Relaxed point defects in Al17O21N3 (P1)

Each is one defect in a periodic cell, named by the atoms that it adds and removes. Nearby atoms may have rearranged, and its site needn't be the most stable one. Unless it was free, the lattice is the bulk crystal's, which may come from another functional.

Be in place of one Al atom (Al33BeN6O42, charge +1, atomic moments summing to 1.4 μB), loosely relaxed in r2SCAN:
82
Lattice="2.8381 -3.8657 -8.3717 5.5998 -7.9232 0.0009 -5.7124 -7.9225 -0.0019" pbc="T T T"
Al 2.763 -11.779 -8.367
O 2.878 -9.825 -8.362
O 2.801 -13.735 -8.269
Al -2.842 -11.799 -8.323
O 5.626 -13.656 -8.176
O -0.065 -13.622 -8.196
O 2.855 -5.838 -8.241
Al 1.331 -13.862 -7.021
Al 4.23 -13.87 -7.007
Al -0.024 -10.873 -6.955
Al 5.637 -10.896 -6.952
Al 4.282 -5.964 -6.962
Al 2.769 -16.707 -6.9
O 1.355 -15.68 -6.872
O -1.564 -11.867 -6.916
O 1.507 -11.87 -6.924
O 4.09 -11.879 -6.943
O 7.168 -11.884 -6.914
Al 2.875 -8.785 -6.862
Al 1.425 -5.947 -6.942
O 4.191 -15.686 -6.808
O 4.295 -7.779 -6.799
O 1.426 -7.785 -6.732
O 2.817 -13.733 -5.654
Al -0.011 -15.802 -5.602
O -0.04 -13.839 -5.645
Al -0.032 -7.879 -5.619
O -0.007 -5.933 -5.629
O 2.873 -5.824 -5.626
Al 2.779 -11.864 -5.486
O -2.787 -9.911 -5.477
O 2.864 -9.924 -5.459
O -0.037 -9.788 -5.483
O 5.596 -9.812 -5.502
Al 2.834 -3.968 -5.466
N 1.261 -15.877 -4.155
Al 2.726 -14.813 -4.156
O -1.491 -11.753 -4.176
O 4.166 -11.757 -4.171
O -1.337 -7.936 -4.176
N 1.448 -7.927 -4.153
Al 0.009 -12.801 -4.132
N 1.493 -11.762 -4.139
Al -1.438 -9.863 -4.144
Al 1.414 -9.884 -4.146
Al -4.251 -9.841 -4.143
Al 4.216 -9.816 -4.128
O 4.3 -7.92 -4.126
Be 2.864 -6.886 -4.134
Al 0.082 -4.875 -4.117
N 1.533 -3.797 -4.135
O -0.03 -9.779 -2.862
Al -0.033 -15.728 -2.824
O -2.809 -9.907 -2.807
O 2.832 -9.926 -2.794
O 5.574 -9.778 -2.788
Al 2.733 -11.839 -2.663
Al -0.087 -7.838 -2.749
O 0.023 -5.968 -2.671
O 2.848 -5.852 -2.68
Al 2.778 -3.917 -2.678
O -0.043 -13.868 -2.645
O 2.761 -13.763 -2.642
O -1.478 -11.929 -1.513
O -1.421 -4.051 -1.483
Al -1.494 -13.756 -1.371
O 1.358 -11.926 -1.412
Al -0.065 -10.904 -1.408
O 1.295 -7.851 -1.39
N -1.331 -7.806 -1.365
O 1.426 -4.038 -1.416
Al -0.002 -3.02 -1.378
Al 1.381 -13.752 -1.256
Al 2.784 -8.886 -1.32
Al -2.827 -8.822 -1.327
N 4.305 -7.856 -1.31
O -4.386 -7.825 -1.324
Al -1.469 -5.899 -1.267
Al 1.459 -5.872 -1.34
O 2.864 -6.153 -0.111
O -0.069 -13.894 -0.012
O -2.871 -6.024 -0.025

Be in place of one Al atom (Al33BeN6O42, atomic moments summing to 0.7 μB), loosely relaxed in r2SCAN:
82
Lattice="2.8381 -3.8657 -8.3717 5.5998 -7.9232 0.0009 -5.7124 -7.9225 -0.0019" pbc="T T T"
O 2.807 -17.752 -8.354
O 2.816 -13.753 -8.268
O 2.856 -5.826 -8.272
O 5.625 -13.628 -8.219
Al 1.37 -13.893 -7.038
Al 4.249 -13.89 -7.026
O -1.535 -11.926 -7
O 1.483 -11.921 -6.975
Al -0.029 -10.876 -6.969
Al 5.629 -10.869 -7.007
Al 4.286 -5.974 -7.029
Al 1.407 -5.94 -7.018
Al 2.807 -16.73 -6.872
O 4.083 -11.883 -6.947
O 7.168 -11.876 -6.907
Al 2.867 -8.779 -6.918
O 1.438 -7.761 -6.878
O 1.386 -15.702 -6.847
O 4.223 -15.701 -6.798
O 4.3 -7.775 -6.815
O -0.028 -13.851 -5.723
O 2.823 -13.748 -5.661
O -0.003 -5.937 -5.669
O 2.878 -5.832 -5.662
Al 0.012 -15.837 -5.613
Al 0.059 -7.922 -5.625
Al -2.811 -11.898 -5.459
Al 2.767 -11.869 -5.518
O 2.863 -9.925 -5.504
O -0.044 -9.819 -5.523
O 5.61 -9.843 -5.513
O -2.797 -9.936 -5.432
O -1.406 -11.768 -4.319
N 1.435 -3.824 -4.279
Al 2.728 -14.848 -4.159
Al 0.023 -12.8 -4.165
N 1.505 -11.76 -4.167
O 4.147 -11.778 -4.202
Al 1.392 -9.869 -4.156
Al 4.229 -9.863 -4.166
O -1.375 -7.985 -4.155
N 1.283 -7.982 -4.161
O 4.303 -7.961 -4.193
N 1.239 -15.889 -4.126
Al -1.443 -9.942 -4.083
Al 2.772 -6.927 -4.146
Al -0.003 -4.937 -4.144
Al -4.226 -9.855 -4.048
Al -0.09 -15.756 -2.772
O -0.052 -9.854 -2.837
O 2.849 -9.924 -2.823
O 5.591 -9.839 -2.848
Al -0.001 -7.863 -2.775
O -0.055 -13.841 -2.671
O 2.767 -13.77 -2.664
Al 2.72 -11.837 -2.687
O -2.842 -9.944 -2.692
O 0.023 -5.938 -2.67
O 2.796 -5.948 -2.673
O -1.434 -4.048 -1.52
O 1.378 -11.939 -1.421
Be -2.873 -11.175 -1.399
Al -0.044 -10.939 -1.394
Al 2.858 -8.807 -1.356
Al -2.808 -8.693 -1.372
N -1.281 -7.79 -1.388
N 4.36 -7.812 -1.382
Al 4.143 -5.878 -1.383
Al 1.481 -5.798 -1.377
O 1.423 -3.948 -1.377
Al -0.049 -2.995 -1.405
Al 1.37 -13.755 -1.269
O -1.491 -11.921 -1.349
O 1.311 -7.851 -1.339
O -4.354 -7.792 -1.332
Al -1.452 -5.895 -1.291
O -2.854 -6.042 -0.051
O 2.786 -6.015 -0.072
O -2.873 -9.928 -0.014
Al -0.03 -7.909 -0.027
Al 5.583 -7.899 -0.003
O 0.028 -5.948 -0.021

Be in place of one Al atom (Al84BeN15O105, charge -1), loosely relaxed in r2SCAN:
205
Lattice="-8.4942 3.866 8.3703 -8.4179 4.0578 -8.374 -11.3685 -7.9222 -0.0033" pbc="T T T"
O -11.237 2.21 -8.215
Al -16.945 -2.96 -6.976
Al -12.613 1.978 -7.007
Al -9.855 1.982 -7.016
O -18.488 -3.955 -6.935
Al -14.051 -0.846 -6.89
O -15.479 0.171 -6.86
O -9.697 3.969 -6.93
O -12.626 0.163 -6.8
O -11.232 1.996 -5.663
O -14.038 2.099 -5.651
Al -16.85 0.039 -5.611
Al -11.195 0.035 -5.613
O -8.382 2.109 -5.647
O -19.701 -1.985 -5.478
O -14.048 -1.99 -5.478
O -16.968 -1.895 -5.512
Al -8.424 3.989 -5.491
O -12.585 4.104 -4.331
O -18.396 -3.84 -4.194
O -12.746 -3.841 -4.19
O -18.276 -0.028 -4.169
O -12.62 -0.029 -4.173
Al -19.788 1.013 -4.151
Al -16.889 -4.87 -4.122
N -15.413 -3.824 -4.143
Al -21.18 -1.932 -4.139
Al -18.345 -1.934 -4.145
Al -15.519 -1.934 -4.134
Al -12.69 -1.928 -4.143
Al -9.862 -1.934 -4.132
N -21.271 -0.035 -4.139
N -15.626 -0.046 -4.143
N -9.964 -0.044 -4.139
Al -14.143 1.02 -4.131
Al -8.482 1.012 -4.147
Al -16.805 3.068 -4.108
Al -11.169 3.06 -4.139
N -15.32 4.094 -4.076
N -9.685 4.101 -4.14
Al -12.64 5.943 -4.115
O -19.723 -1.993 -2.804
O -14.069 -1.995 -2.802
O -8.413 -1.995 -2.798
O -22.62 -1.904 -2.844
O -16.973 -1.911 -2.845
O -11.317 -1.909 -2.844
Al -22.587 0.071 -2.77
Al -16.924 0.081 -2.761
Al -11.274 0.089 -2.765
Al -5.615 0.079 -2.757
O -14.019 5.942 -2.799
O -14.153 -5.837 -2.655
Al -19.86 -3.898 -2.653
Al -14.194 -3.902 -2.657
O -16.91 1.979 -2.658
O -11.227 1.983 -2.674
O -5.582 1.982 -2.653
O -19.754 2.087 -2.655
O -14.13 2.031 -2.645
O -8.44 2.087 -2.649
Be -14.326 4.091 -2.532
O -12.753 3.89 -1.561
O -18.406 -4.043 -1.499
O -12.746 -4.042 -1.498
O -18.351 3.881 -1.498
O -15.56 -4.011 -1.412
O -9.904 -4.011 -1.41
Al -16.994 -3.007 -1.399
Al -11.337 -3.003 -1.396
N -23.872 0.112 -1.381
N -18.219 0.109 -1.381
N -12.559 0.123 -1.385
N -6.901 0.113 -1.372
Al -12.762 2.061 -1.353
O -15.509 3.926 -1.402
O -9.865 3.916 -1.411
Al -16.936 4.915 -1.399
Al -11.336 4.89 -1.419
Al -12.783 -5.904 -1.287
Al -15.537 -5.842 -1.268
Al -25.369 -0.907 -1.35
Al -19.718 -0.893 -1.339
Al -14.058 -0.878 -1.339
Al -8.403 -0.887 -1.331
O -21.256 0.099 -1.322
O -15.607 0.084 -1.321
O -9.941 0.1 -1.321
O -4.289 0.099 -1.324
Al -18.374 2.018 -1.296
Al -7.072 2.018 -1.284
Al -21.137 2.081 -1.275
Al -15.463 2.108 -1.307
Al -9.838 2.088 -1.272
O -14.179 -6.035 -0.039
O -11.3 -5.951 0.011
Al -22.629 -0.006 -0.01
Al -16.969 0.007 -0.011
Al -11.325 0.021 -0.011
Al -5.662 0.002 0.01
Al -0.006 0 -0.001
O -25.433 1.893 -0.045
O -19.776 1.888 -0.046
O -14.127 1.893 -0.048
O -8.469 1.889 -0.04
O -22.556 1.968 0.009
O -16.898 1.967 0.004
O -11.248 1.978 0.005
O -5.589 1.973 0.014
O -22.611 -1.969 0.103
O -16.95 -1.963 0.111
O -11.289 -1.956 0.111
O -5.639 -1.965 0.111
O -16.893 5.965 0.113
O -19.789 -1.841 0.163
O -14.133 -1.834 0.162
O -8.475 -1.835 0.17
O -14.078 6.093 0.174
Al -21.166 -2.09 1.357
Al -18.404 -2.074 1.36
Al -15.508 -2.082 1.363
Al -12.748 -2.065 1.356
Al -9.849 -2.075 1.37
Al -7.088 -2.062 1.373
O -23.899 -0.086 1.439
O -21.325 -0.096 1.433
O -18.246 -0.088 1.438
O -15.668 -0.093 1.439
O -12.59 -0.084 1.441
O -10.014 -0.088 1.436
O -4.359 -0.101 1.41
Al -19.783 0.907 1.395
Al -14.128 0.913 1.389
Al -8.465 0.908 1.406
Al -2.824 0.906 1.414
Al -15.451 5.841 1.365
Al -12.692 5.85 1.355
Al -16.945 -4.913 1.495
Al -11.29 -4.902 1.484
O -18.371 -3.891 1.513
O -12.714 -3.88 1.515
O -6.932 -0.091 1.46
Al -16.882 3.012 1.474
Al -11.233 3.014 1.477
O -18.309 4.029 1.51
O -12.659 4.034 1.518
O -15.525 -3.889 1.578
O -9.867 -3.887 1.582
O -15.464 4.032 1.586
O -9.809 4.027 1.585
O -19.797 -2.046 2.719
O -14.139 -2.043 2.72
O -8.48 -2.04 2.73
O -22.592 -1.947 2.721
O -16.937 -1.947 2.725
O -11.28 -1.943 2.724
O -14.081 5.876 2.725
Al -19.74 -4.033 2.764
Al -14.093 -4.026 2.766
Al -14.033 3.9 2.764
O -14.186 -5.929 2.853
Al -22.632 -0.07 2.877
Al -16.978 -0.071 2.878
Al -11.317 -0.067 2.88
Al -5.643 -0.088 2.946
O -16.885 1.876 2.896
O -11.233 1.878 2.899
O -5.575 1.874 2.906
O -19.806 1.969 2.861
O -14.151 1.969 2.864
O -8.498 1.967 2.869
N -18.517 -4.101 4.235
O -15.512 -4.088 4.203
Al -17.027 -3.058 4.223
Al -19.729 -1.007 4.247
N -18.253 0.042 4.228
O -15.586 0.024 4.183
N -12.596 0.043 4.229
O -9.925 0.025 4.186
Al -15.527 1.934 4.229
Al -12.699 1.933 4.239
Al -9.861 1.931 4.229
O -15.46 3.84 4.209
N -12.804 3.826 4.236
O -9.803 3.839 4.208
Al -11.316 4.874 4.222
Al -14.072 -1.007 4.25
Al -7.012 1.913 4.288
O -14.156 1.956 5.531
O -8.507 1.965 5.541
Al -19.819 -3.981 5.609
O -11.254 1.873 5.569
O -19.79 -2.075 5.715
O -14.134 -2.079 5.716
O -16.991 -1.972 5.716
Al -17.034 -0.038 5.713
Al -11.375 -0.037 5.714
O -15.586 -0.18 6.871
O -12.742 -0.147 6.96
Al -14.176 0.856 6.976
Al -11.242 2.977 7.037
N -9.742 3.981 6.994
O -18.492 -3.957 7.055
Al -18.375 -1.977 7.098
Al -15.619 -2.043 7.08

One O vacancy (Al51N9O62), relaxed in r2SCAN:
122
Lattice="-2.7618 4.0575 -8.3726 5.7124 7.9225 0.0019 19.919 11.9791 -8.3665" pbc="T T T"
Al 17.152 16.037 -16.726
Al 21.429 21.898 -15.375
O 15.88 15.949 -15.299
O 18.659 20.07 -15.154
O 14.331 13.986 -14.013
Al 20.094 19.938 -13.973
O 22.904 22.012 -14.002
Al 17.137 15.967 -13.855
O 19.977 18.006 -13.867
O 17.242 17.911 -13.834
O 12.882 16.059 -12.55
N 9.957 11.934 -12.503
Al 11.439 12.987 -12.514
Al 14.398 15.037 -12.495
N 15.879 16.074 -12.49
O 18.541 16.057 -12.544
Al 12.952 17.963 -12.519
Al 15.766 17.963 -12.507
Al 18.599 17.966 -12.5
Al 21.426 17.966 -12.492
O 18.668 19.873 -12.526
N 21.322 19.858 -12.496
Al 22.806 20.907 -12.51
O 5.853 9.986 -11.168
O 8.607 10.064 -11.208
O 17.222 17.904 -11.156
O 19.973 17.989 -11.199
Al 8.653 12.055 -11.128
Al 14.303 12.064 -11.128
O 8.685 13.96 -11.022
O 14.345 13.963 -11.02
O 11.483 14.063 -11.018
O 17.142 14.058 -10.992
Al 11.442 16 -11.025
Al 17.091 16.001 -11.01
O 12.89 15.857 -9.86
O 4.368 7.969 -9.774
Al 2.931 8.966 -9.762
Al 8.592 8.962 -9.764
O 18.537 15.849 -9.841
O 21.388 15.886 -9.77
Al 19.954 16.889 -9.756
Al 5.866 11.087 -9.701
Al 11.523 11.091 -9.697
N 7.365 12.092 -9.745
O 9.982 12.078 -9.684
N 13.025 12.093 -9.741
O 15.644 12.083 -9.677
Al 7.202 13.995 -9.655
Al 12.856 13.997 -9.657
Al 18.536 13.997 -9.675
O 15.745 15.877 -9.743
Al 22.888 19.005 -9.69
N 24.379 20.025 -9.726
Al 15.763 14.046 -9.613
Al 10.1 14.063 -9.635
O 0.093 5.946 -8.406
Al 8.606 11.979 -8.37
Al 14.259 11.975 -8.36
O 8.68 13.949 -8.352
O 11.458 13.87 -8.405
O 19.995 13.95 -8.351
O 2.975 10.017 -8.256
O 8.632 10.014 -8.256
O 14.281 10.012 -8.254
O 14.33 13.949 -8.35
O 5.788 10.137 -8.201
O 11.444 10.136 -8.201
O 22.812 18.047 -8.203
Al 17.099 12.999 -7.127
Al 0.083 4.963 -6.966
Al 4.413 9.897 -6.999
Al 7.174 9.905 -7.01
Al 10.071 9.895 -7
Al 12.828 9.905 -7.005
Al 15.728 9.907 -6.996
Al 11.448 12.889 -6.965
O -1.456 3.963 -6.926
Al 2.975 7.076 -6.882
O 1.55 8.095 -6.851
O 7.206 8.088 -6.851
O 7.333 11.889 -6.925
O 9.909 11.885 -6.926
O 12.98 11.889 -6.923
O 15.558 11.881 -6.935
Al 14.346 14.995 -6.877
Al 20.001 14.996 -6.874
O 18.567 16.006 -6.855
O 4.4 8.088 -6.784
O 10.06 8.083 -6.793
Al 5.833 7.956 -5.603
Al 11.487 7.95 -5.599
O 5.784 9.932 -5.644
O 11.437 9.929 -5.643
O 8.642 10.029 -5.641
O 14.291 10.029 -5.639
O 2.976 5.934 -5.467
O 5.712 6.028 -5.499
Al 8.599 11.907 -5.484
Al 14.26 11.909 -5.489
O 14.342 13.857 -5.465
O 17.084 13.951 -5.516
O 4.279 4.081 -4.182
O 4.404 7.896 -4.153
O 10.062 7.893 -4.161
Al 0.137 3.053 -4.122
N 1.613 4.098 -4.136
Al 4.337 5.988 -4.136
Al 7.168 5.988 -4.124
N 7.06 7.881 -4.129
Al 8.547 8.928 -4.142
Al 11.508 10.974 -4.115
N 12.981 12.022 -4.135
O 2.958 5.927 -2.792
O 5.706 6.017 -2.829
Al 5.759 7.997 -2.753
O 0.073 1.981 -2.652
Al 2.833 4.018 -2.651
O 8.587 10.005 -2.645
O 4.281 3.875 -1.491
Al 1.5 2.08 -1.263
O 7.081 8.02 -1.31
